Relaxed structures from a DFT study of these cases:
- a 2-atom Ru cluster on Ag(111)
- a single Ru adatom on Ag(111)
- a 3-atom Ru cluster on Ag(111)
- a 4-atom Ru cluster on Ag(111)
- a 5-atom Ru cluster on Ag(111)
- a 6-atom Ru cluster on Ag(111)

They can include metastable forms and reference structures, such as a clean host or a free molecule. Learned potentials proposed many of the starting structures, and made any amorphous part.

A slab (Ag64Ru6, net moment 2.4 μB), relaxed in r2SCAN+rVV10 with the first 32 atoms held:
70
Lattice="11.5315 0 0 5.7657 9.9866 0 0 0 25.6" pbc="T T F"
Ag 1.441 0.832 2
Ag 4.324 0.832 2
Ag 7.207 0.832 2
Ag 10.09 0.832 2
Ag 2.883 3.329 2
Ag 5.766 3.329 2
Ag 8.649 3.329 2
Ag 11.532 3.329 2
Ag 4.324 5.826 2
Ag 7.207 5.826 2
Ag 10.09 5.826 2
Ag 12.973 5.826 2
Ag 5.766 8.322 2
Ag 8.649 8.322 2
Ag 11.532 8.322 2
Ag 14.414 8.322 2
Ag 2.883 1.664 4.354
Ag 5.766 1.664 4.354
Ag 8.649 1.664 4.354
Ag 11.532 1.664 4.354
Ag 4.324 4.161 4.354
Ag 7.207 4.161 4.354
Ag 10.09 4.161 4.354
Ag 12.973 4.161 4.354
Ag 5.766 6.658 4.354
Ag 8.649 6.658 4.354
Ag 11.532 6.658 4.354
Ag 14.414 6.658 4.354
Ag 7.207 9.154 4.354
Ag 10.09 9.154 4.354
Ag 12.973 9.154 4.354
Ag 15.856 9.154 4.354
Ag 4.287 2.468 6.633
Ag 7.207 2.461 6.607
Ag 10.13 2.468 6.634
Ag 5.769 5.027 6.64
Ag 8.648 5.028 6.638
Ag 2.892 0.004 6.713
Ag 11.525 0.003 6.714
Ag 12.974 2.515 6.709
Ag 2.904 4.995 6.719
Ag 11.514 4.994 6.718
Ag 4.326 7.481 6.708
Ag 7.209 7.526 6.667
Ag 10.092 7.481 6.707
Ag 12.975 7.488 6.7
Ag 11.516 9.975 6.69
Ag 14.433 9.975 6.69
Ag 5.715 3.327 8.778
Ag 8.696 3.327 8.775
Ag 7.21 0.725 8.99
Ag 1.444 0.843 9.039
Ag 12.976 5.809 9.034
Ag 7.21 5.923 8.982
Ag 11.522 8.284 9.045
Ag 14.43 8.283 9.046
Ag 2.888 3.322 9.079
Ag 11.527 3.323 9.081
Ag 5.759 8.353 9.052
Ag 8.662 8.353 9.05
Ag 4.357 0.833 9.163
Ag 10.064 0.833 9.163
Ag 4.365 5.82 9.169
Ag 10.056 5.821 9.165
Ru 6.082 2.123 11.171
Ru 8.348 2.122 11.171
Ru 6.086 4.519 11.177
Ru 8.346 4.518 11.177
Ru 6.097 3.315 13.208
Ru 8.338 3.314 13.208

A slab (Ag64Ru6, net moment 3.8 μB), relaxed in RPBE with the first 32 atoms held:
70
Lattice="11.9102 0 0 5.9551 10.3145 0 0 0 26.4407" pbc="T T F"
Ag 1.488 0.859 2.066
Ag 4.466 0.859 2.066
Ag 7.444 0.859 2.066
Ag 10.421 0.859 2.066
Ag 2.978 3.438 2.066
Ag 5.955 3.438 2.066
Ag 8.933 3.438 2.066
Ag 11.911 3.438 2.066
Ag 4.466 6.017 2.066
Ag 7.444 6.017 2.066
Ag 10.421 6.017 2.066
Ag 13.399 6.017 2.066
Ag 5.955 8.595 2.066
Ag 8.933 8.595 2.066
Ag 11.911 8.595 2.066
Ag 14.887 8.595 2.066
Ag 2.978 1.719 4.497
Ag 5.955 1.719 4.497
Ag 8.933 1.719 4.497
Ag 11.911 1.719 4.497
Ag 4.466 4.298 4.497
Ag 7.444 4.298 4.497
Ag 10.421 4.298 4.497
Ag 13.399 4.298 4.497
Ag 5.955 6.877 4.497
Ag 8.933 6.877 4.497
Ag 11.911 6.877 4.497
Ag 14.887 6.877 4.497
Ag 7.444 9.455 4.497
Ag 10.421 9.455 4.497
Ag 13.399 9.455 4.497
Ag 16.377 9.455 4.497
Ag 13.341 2.553 6.825
Ag 14.852 5.179 6.803
Ag 16.37 7.8 6.825
Ag 3.004 0.012 6.934
Ag 5.964 0.013 6.934
Ag 4.473 2.569 6.853
Ag 7.489 2.552 6.867
Ag 8.925 5.143 6.935
Ag 5.965 5.156 6.854
Ag 7.446 7.706 6.935
Ag 10.434 7.729 6.915
Ag 5.971 10.306 6.904
Ag 10.424 2.597 6.959
Ag 11.921 5.154 6.961
Ag 13.408 7.729 6.962
Ag 14.873 10.303 6.959
Ag 2.848 3.426 9.045
Ag 4.412 6.139 9.048
Ag 6.039 3.386 9.146
Ag 10.452 0.842 9.326
Ag 1.495 0.852 9.345
Ag 10.395 6.024 9.345
Ag 5.966 8.596 9.343
Ag 8.93 8.595 9.315
Ag 11.89 8.613 9.346
Ag 7.487 0.815 9.446
Ag 8.991 3.423 9.446
Ag 4.493 0.876 9.466
Ag 11.926 3.468 9.507
Ag 7.438 5.982 9.469
Ag 13.361 6.038 9.491
Ag 14.868 8.566 9.508
Ru 4.232 3.1 11.307
Ru 5.378 5.085 11.306
Ru 6.238 1.933 11.746
Ru 7.393 3.932 11.745
Ru 14.117 4.25 11.68
Ru 15.281 6.263 11.682

A slab (Ag64Ru6, net moment 3.2 μB), relaxed in PBEsol with the first 32 atoms held:
70
Lattice="11.467 0 0 5.7335 9.9307 0 0 0 25.4569" pbc="T T F"
Ag 1.433 0.827 1.989
Ag 4.3 0.827 1.989
Ag 7.167 0.827 1.989
Ag 10.034 0.827 1.989
Ag 2.867 3.31 1.989
Ag 5.734 3.31 1.989
Ag 8.601 3.31 1.989
Ag 11.467 3.31 1.989
Ag 4.3 5.793 1.989
Ag 7.167 5.793 1.989
Ag 10.034 5.793 1.989
Ag 12.901 5.793 1.989
Ag 5.734 8.275 1.989
Ag 8.601 8.275 1.989
Ag 11.467 8.275 1.989
Ag 14.333 8.275 1.989
Ag 2.867 1.655 4.33
Ag 5.734 1.655 4.33
Ag 8.601 1.655 4.33
Ag 11.467 1.655 4.33
Ag 4.3 4.138 4.33
Ag 7.167 4.138 4.33
Ag 10.034 4.138 4.33
Ag 12.901 4.138 4.33
Ag 5.734 6.621 4.33
Ag 8.601 6.621 4.33
Ag 11.467 6.621 4.33
Ag 14.333 6.621 4.33
Ag 7.167 9.103 4.33
Ag 10.034 9.103 4.33
Ag 12.9 9.103 4.33
Ag 15.767 9.103 4.33
Ag 4.312 2.467 6.601
Ag 7.209 2.458 6.62
Ag 12.849 2.454 6.585
Ag 5.752 4.962 6.601
Ag 14.299 4.986 6.552
Ag 15.766 7.508 6.584
Ag 2.891 0.008 6.686
Ag 5.74 0.009 6.68
Ag 10.041 2.491 6.69
Ag 8.595 4.955 6.68
Ag 11.467 4.958 6.694
Ag 7.172 7.421 6.687
Ag 10.046 7.441 6.671
Ag 12.906 7.451 6.694
Ag 5.755 9.919 6.662
Ag 14.331 9.92 6.69
Ag 2.774 3.301 8.714
Ag 4.264 5.881 8.716
Ag 5.79 3.275 8.829
Ag 1.445 0.826 9.014
Ag 10.071 0.806 8.983
Ag 10.005 5.795 9.011
Ag 5.742 8.269 9.012
Ag 8.598 8.276 8.983
Ag 11.45 8.298 9.011
Ag 4.322 0.839 9.115
Ag 7.222 0.784 9.05
Ag 8.664 3.284 9.051
Ag 11.482 3.33 9.132
Ag 7.165 5.766 9.117
Ag 12.847 5.823 9.064
Ag 14.324 8.252 9.13
Ru 4.038 2.972 10.97
Ru 5.171 4.936 10.969
Ru 13.494 4.12 11.2
Ru 14.641 6.106 11.2
Ru 6.034 1.819 11.28
Ru 7.169 3.787 11.279

A slab (Ag64Ru6, net moment 2.2 μB), relaxed in RPBE with the first 32 atoms held:
70
Lattice="11.9102 0 0 5.9551 10.3145 0 0 0 26.4407" pbc="T T F"
Ag 1.488 0.859 2.066
Ag 4.466 0.859 2.066
Ag 7.444 0.859 2.066
Ag 10.421 0.859 2.066
Ag 2.978 3.438 2.066
Ag 5.955 3.438 2.066
Ag 8.933 3.438 2.066
Ag 11.911 3.438 2.066
Ag 4.466 6.017 2.066
Ag 7.444 6.017 2.066
Ag 10.421 6.017 2.066
Ag 13.399 6.017 2.066
Ag 5.955 8.595 2.066
Ag 8.933 8.595 2.066
Ag 11.911 8.595 2.066
Ag 14.887 8.595 2.066
Ag 2.978 1.719 4.497
Ag 5.955 1.719 4.497
Ag 8.933 1.719 4.497
Ag 11.911 1.719 4.497
Ag 4.466 4.298 4.497
Ag 7.444 4.298 4.497
Ag 10.421 4.298 4.497
Ag 13.399 4.298 4.497
Ag 5.955 6.877 4.497
Ag 8.933 6.877 4.497
Ag 11.911 6.877 4.497
Ag 14.887 6.877 4.497
Ag 7.444 9.455 4.497
Ag 10.421 9.455 4.497
Ag 13.399 9.455 4.497
Ag 16.377 9.455 4.497
Ag 7.444 2.549 6.83
Ag 4.438 2.553 6.849
Ag 10.45 2.553 6.849
Ag 2.992 0.006 6.922
Ag 11.896 0.006 6.923
Ag 13.399 2.596 6.911
Ag 3.001 5.16 6.928
Ag 5.96 5.184 6.859
Ag 8.928 5.184 6.859
Ag 11.887 5.16 6.928
Ag 4.468 7.723 6.916
Ag 10.42 7.723 6.916
Ag 13.399 7.734 6.906
Ag 7.444 7.764 6.882
Ag 11.9 10.307 6.906
Ag 14.898 10.307 6.906
Ag 5.897 3.435 9.086
Ag 8.989 3.435 9.085
Ag 7.444 0.755 9.306
Ag 1.489 0.867 9.316
Ag 13.399 6.001 9.312
Ag 7.444 6.114 9.293
Ag 5.943 8.631 9.325
Ag 8.945 8.631 9.325
Ag 11.897 8.551 9.319
Ag 14.902 8.551 9.319
Ag 2.976 3.43 9.35
Ag 11.911 3.43 9.351
Ag 4.512 0.864 9.476
Ag 10.377 0.864 9.476
Ag 4.519 6.005 9.478
Ag 10.37 6.006 9.478
Ru 6.302 2.221 11.547
Ru 8.591 2.221 11.547
Ru 6.304 4.647 11.548
Ru 8.588 4.647 11.548
Ru 6.31 3.432 13.611
Ru 8.581 3.432 13.612

A slab (Ag64Ru6, net moment 2.1 μB), relaxed in PBEsol with the first 32 atoms held:
70
Lattice="11.467 0 0 5.7335 9.9307 0 0 0 25.4569" pbc="T T F"
Ag 1.433 0.827 1.989
Ag 4.3 0.827 1.989
Ag 7.167 0.827 1.989
Ag 10.034 0.827 1.989
Ag 2.867 3.31 1.989
Ag 5.734 3.31 1.989
Ag 8.601 3.31 1.989
Ag 11.467 3.31 1.989
Ag 4.3 5.793 1.989
Ag 7.167 5.793 1.989
Ag 10.034 5.793 1.989
Ag 12.901 5.793 1.989
Ag 5.734 8.275 1.989
Ag 8.601 8.275 1.989
Ag 11.467 8.275 1.989
Ag 14.333 8.275 1.989
Ag 2.867 1.655 4.33
Ag 5.734 1.655 4.33
Ag 8.601 1.655 4.33
Ag 11.467 1.655 4.33
Ag 4.3 4.138 4.33
Ag 7.167 4.138 4.33
Ag 10.034 4.138 4.33
Ag 12.901 4.138 4.33
Ag 5.734 6.621 4.33
Ag 8.601 6.621 4.33
Ag 11.467 6.621 4.33
Ag 14.333 6.621 4.33
Ag 7.167 9.103 4.33
Ag 10.034 9.103 4.33
Ag 12.9 9.103 4.33
Ag 15.767 9.103 4.33
Ag 7.166 2.446 6.57
Ag 4.264 2.455 6.596
Ag 10.07 2.455 6.596
Ag 5.737 4.999 6.602
Ag 8.598 4.999 6.601
Ag 7.168 7.484 6.628
Ag 2.875 0.004 6.67
Ag 11.46 0.004 6.67
Ag 12.9 2.502 6.667
Ag 2.886 4.967 6.676
Ag 11.449 4.967 6.676
Ag 4.301 7.44 6.666
Ag 10.034 7.44 6.666
Ag 12.901 7.446 6.659
Ag 11.451 9.92 6.651
Ag 14.35 9.92 6.651
Ag 5.689 3.309 8.73
Ag 8.642 3.309 8.727
Ag 7.168 0.717 8.94
Ag 7.168 5.893 8.931
Ag 1.434 0.839 8.976
Ag 2.872 3.304 9.015
Ag 11.46 3.304 9.017
Ag 12.901 5.776 8.972
Ag 11.455 8.236 8.985
Ag 14.348 8.235 8.985
Ag 5.725 8.307 8.988
Ag 8.611 8.308 8.988
Ag 4.33 0.828 9.098
Ag 10.007 0.828 9.095
Ag 4.338 5.788 9.101
Ag 9.998 5.788 9.1
Ru 6.04 2.102 11.099
Ru 8.305 2.102 11.1
Ru 6.043 4.503 11.106
Ru 8.302 4.504 11.106
Ru 6.054 3.294 13.125
Ru 8.288 3.294 13.125
